Computed properties of Fr2NaFeCl6 (Fm-3m)

The starting structure is a guess, made by putting other elements into another crystal's structure, with its cell estimated from like compounds, by learned potentials and a fit to DFT's volumes.

The geometry is from HSE06 (our DFT code, 480 eV cutoff) under symmetry constraints. Single-point runs followed with r2SCAN+rVV10 (our DFT code). Values from r2SCAN (our DFT code) follow a separate relaxation.

Computing times, on virtual CPUs of a shared AMD EPYC server
Method | k-points | One run
HSE06 (our DFT code) | 4×4×4 | 65 s on 6 CPUs
r2SCAN (our DFT code) | 4×4×4 | 46 s on 1 CPU
r2SCAN+rVV10 (our DFT code) | 4×4×4 | 28 s on 1 CPU
One run is the wall time to compute the 10-atom cell from scratch, at fixed geometry with those k-points, plus any analysis of its bands, orbitals and charges, which differs between methods.

Bulk Fr2NaFeCl6 was computed with parallel spins. At its relaxed geometry under PBEsol, the lower of two antiparallel starts ends within 15 meV per magnetic atom, so the true order is left open.

The crystal is cubic (Fm-3m). Its primitive cell in extended XYZ format, in Å:
10
Lattice="0 5.2671 5.2671 5.2671 0 5.2671 5.2671 5.2671 0" pbc="T T T"
Na 0 0 0
Cl 2.861 5.267 5.267
Cl 7.673 5.267 5.267
Cl 5.267 2.861 5.267
Cl 5.267 7.673 5.267
Cl 5.267 5.267 2.861
Cl 5.267 5.267 7.673
Fe 5.267 5.267 5.267
Fr 2.634 2.634 2.634
Fr 7.901 7.901 7.901

Property | Method and value
Band gap (eV) | HSE06 gives 3.13, r2SCAN gives 1.68, r2SCAN+rVV10 gives 1.68
Formation energy (eV/atom) | HSE06 gives −1.712, r2SCAN gives −1.819
Spin moment per atom (μB) | HSE06 gives 0.50, r2SCAN gives 0.50, r2SCAN+rVV10 gives 0.50
Volume per atom (Å³) | HSE06 gives 29.22, r2SCAN gives 28.58

PBEsol in our DFT code disagrees on the band gap, giving 0.69 eV. optPBE-vdW typically makes a semiconductor's gap 1.0 eV too narrow. OptPBE-vdW in the program VASP disagrees on the band gap, giving 0.70 eV.

At 0 K, PBEsol in our DFT code finds no imaginary vibration at the zone centre.